Relaxed crystal structures

Y4TlS2 (Cmcm), relaxed in r2SCAN:
{"group": "Cmcm", "cell": {"a": 3.962, "b": 13.118, "c": 13.534}, "sites": [["Y", "4a", 0, 0, 0], ["Y", "4c", 0, 0.4285, 0.25], ["Y", "8f", 0, 0.2659, 0.6158], ["Tl", "4c", 0, 0.1093, 0.25], ["S", "8f", 0, 0.3663, 0.0583]]}

Y4CdS2 (Cmcm), relaxed in r2SCAN:
{"group": "Cmcm", "cell": {"a": 3.964, "b": 12.98, "c": 13.629}, "sites": [["Y", "4a", 0, 0, 0], ["Y", "4c", 0, 0.4301, 0.25], ["Y", "8f", 0, 0.2669, 0.6169], ["Cd", "4c", 0, 0.1108, 0.25], ["S", "8f", 0, 0.3653, 0.0581]]}

Er4HgS2 (Cmcm), relaxed in r2SCAN:
{"group": "Cmcm", "cell": {"a": 3.887, "b": 12.71, "c": 13.371}, "sites": [["Er", "4a", 0, 0, 0], ["Er", "4c", 0, 0.4328, 0.25], ["Er", "8f", 0, 0.269, 0.6191], ["Hg", "4c", 0, 0.1111, 0.25], ["S", "8f", 0, 0.3648, 0.0584]]}

Sm4SnS2 (Cmcm), relaxed in r2SCAN:
{"group": "Cmcm", "cell": {"a": 4.182, "b": 13.151, "c": 13.601}, "sites": [["Sm", "4a", 0, 0, 0], ["Sm", "4c", 0, 0.4378, 0.25], ["Sm", "8f", 0, 0.2667, 0.6164], ["Sn", "4c", 0, 0.1096, 0.25], ["S", "8f", 0, 0.3669, 0.0602]]}

Sc4SnS2 (Cmcm), relaxed in r2SCAN:
{"group": "Cmcm", "cell": {"a": 3.704, "b": 12.416, "c": 12.493}, "sites": [["Sc", "4a", 0, 0, 0], ["Sc", "4c", 0, 0.4224, 0.25], ["Sc", "8f", 0, 0.2633, 0.6174], ["Sn", "4c", 0, 0.1034, 0.25], ["S", "8f", 0, 0.3659, 0.0565]]}
